Relaxed crystal structures

TlLu(SO4)2 (P-3m1), relaxed in r2SCAN:
{"group": "P-3m1", "cell": {"a": 5.381, "c": 8.012}, "sites": [["Tl", "1a", 0, 0, 0], ["Lu", "1b", 0, 0, 0.5], ["S", "2d", "1/3", "2/3", 0.2674], ["O", "2d", "1/3", "2/3", 0.0869], ["O", "6i", 0.1845, 0.8155, 0.3336]]}

RbLu(SO4)2 (P-3m1), relaxed in r2SCAN:
{"group": "P-3m1", "cell": {"a": 5.375, "c": 8.064}, "sites": [["Rb", "1a", 0, 0, 0], ["Lu", "1b", 0, 0, 0.5], ["S", "2d", "1/3", "2/3", 0.2685], ["O", "2d", "1/3", "2/3", 0.0893], ["O", "6i", 0.1843, 0.8157, 0.3341]]}

RbLu(SeO4)2 (P-3m1), relaxed in r2SCAN:
{"group": "P-3m1", "cell": {"a": 5.617, "c": 8.008}, "sites": [["Rb", "1a", 0, 0, 0], ["Lu", "1b", 0, 0, 0.5], ["Se", "2d", "1/3", "2/3", 0.2581], ["O", "2d", "1/3", "2/3", 0.057], ["O", "6i", 0.175, 0.825, 0.3308]]}

NaLuO2 (I41/amd), relaxed in r2SCAN:
{"group": "I4_1/amd", "origin": 1, "cell": {"a": 4.522, "c": 9.938}, "sites": [["Lu", "4a", 0, 0, 0], ["Na", "4b", 0, 0, 0.5], ["O", "8e", 0, 0, 0.2238]]}

Li2LuScO4 (I-4m2), relaxed in PBE0:
{"group": "I-4m2", "cell": {"a": 4.26, "c": 9.762}, "sites": [["Lu", "2a", 0, 0, 0], ["Li", "2b", 0, 0, 0.5], ["Sc", "2c", 0, 0.5, 0.25], ["Li", "2d", 0, 0.5, 0.75], ["O", "4e", 0, 0, 0.2322], ["O", "4f", 0, 0.5, 0.0339]]}

Lu2GeMoO8 (I-4), relaxed in r2SCAN:
{"group": "I-4", "cell": {"a": 5.031, "c": 10.857}, "sites": [["Ge", "2a", 0, 0, 0], ["Lu", "2b", 0, 0, 0.5], ["Mo", "2c", 0, 0.5, 0.25], ["Lu", "2d", 0, 0.5, 0.75], ["O", "8g", 0.2444, 0.1723, 0.0872], ["O", "8g", 0.8392, 0.762, 0.3323]]}

Lu2ZrWO8 (I-42m), relaxed in r2SCAN:
{"group": "I-42m", "cell": {"a": 5.211, "c": 10.47}, "sites": [["W", "2a", 0, 0, 0], ["Zr", "2b", 0, 0, 0.5], ["Lu", "4d", 0, 0.5, 0.25], ["O", "8i", 0.1996, 0.1996, 0.3611], ["O", "8i", 0.2, 0.2, 0.0995]]}

Lu2ZrO4(SeO4) (I-42m), relaxed in r2SCAN:
{"group": "I-42m", "cell": {"a": 5.188, "c": 10.506}, "sites": [["Se", "2a", 0, 0, 0], ["Zr", "2b", 0, 0, 0.5], ["Lu", "4d", 0, 0.5, 0.25], ["O", "8i", 0.1855, 0.1855, 0.3532], ["O", "8i", 0.1869, 0.1869, 0.0898]]}

Lu2ZrO4(SeO4) (I-4), relaxed in r2SCAN:
{"group": "I-4", "cell": {"a": 5.12, "c": 10.883}, "sites": [["Se", "2a", 0, 0, 0], ["Lu", "2b", 0, 0, 0.5], ["Zr", "2c", 0, 0.5, 0.25], ["Lu", "2d", 0, 0.5, 0.75], ["O", "8g", 0.2041, 0.1801, 0.0832], ["O", "8g", 0.8208, 0.7927, 0.34]]}

Lu2ThWO8 (I-4), relaxed in r2SCAN:
{"group": "I-4", "cell": {"a": 5.336, "c": 10.938}, "sites": [["W", "2a", 0, 0, 0], ["Lu", "2b", 0, 0, 0.5], ["Th", "2c", 0, 0.5, 0.25], ["Lu", "2d", 0, 0.5, 0.75], ["O", "8g", 0.1959, 0.2019, 0.0914], ["O", "8g", 0.7884, 0.8047, 0.3531]]}
